Relaxed crystal structures

BiPtSbO6 (P-31c), relaxed in r2SCAN+rVV10:
{"group": "P-31c", "cell": {"a": 5.274, "c": 9.873}, "sites": [["Bi", "2b", 0, 0, 0], ["Pt", "2c", "1/3", "2/3", 0.25], ["Sb", "2d", "2/3", "1/3", 0.25], ["O", "12i", 0.0018, 0.3645, 0.64]]}

BiSbSeBr (R-3m), relaxed in r2SCAN+rVV10:
{"group": "R-3m", "cell": {"a": 4.136, "c": 52.639}, "sites": [["Bi", "6c", 0, 0, 0.0565], ["Sb", "6c", 0, 0, 0.1818], ["Se", "6c", 0, 0, 0.3061], ["Br", "6c", 0, 0, 0.4263]]}

BiSbSeBr (R-3m), relaxed in r2SCAN+rVV10:
{"group": "R-3m", "cell": {"a": 4.168, "c": 50.818}, "sites": [["Bi", "6c", 0, 0, 0.0663], ["Sb", "6c", 0, 0, 0.1822], ["Br", "6c", 0, 0, 0.304], ["Se", "6c", 0, 0, 0.4299]]}
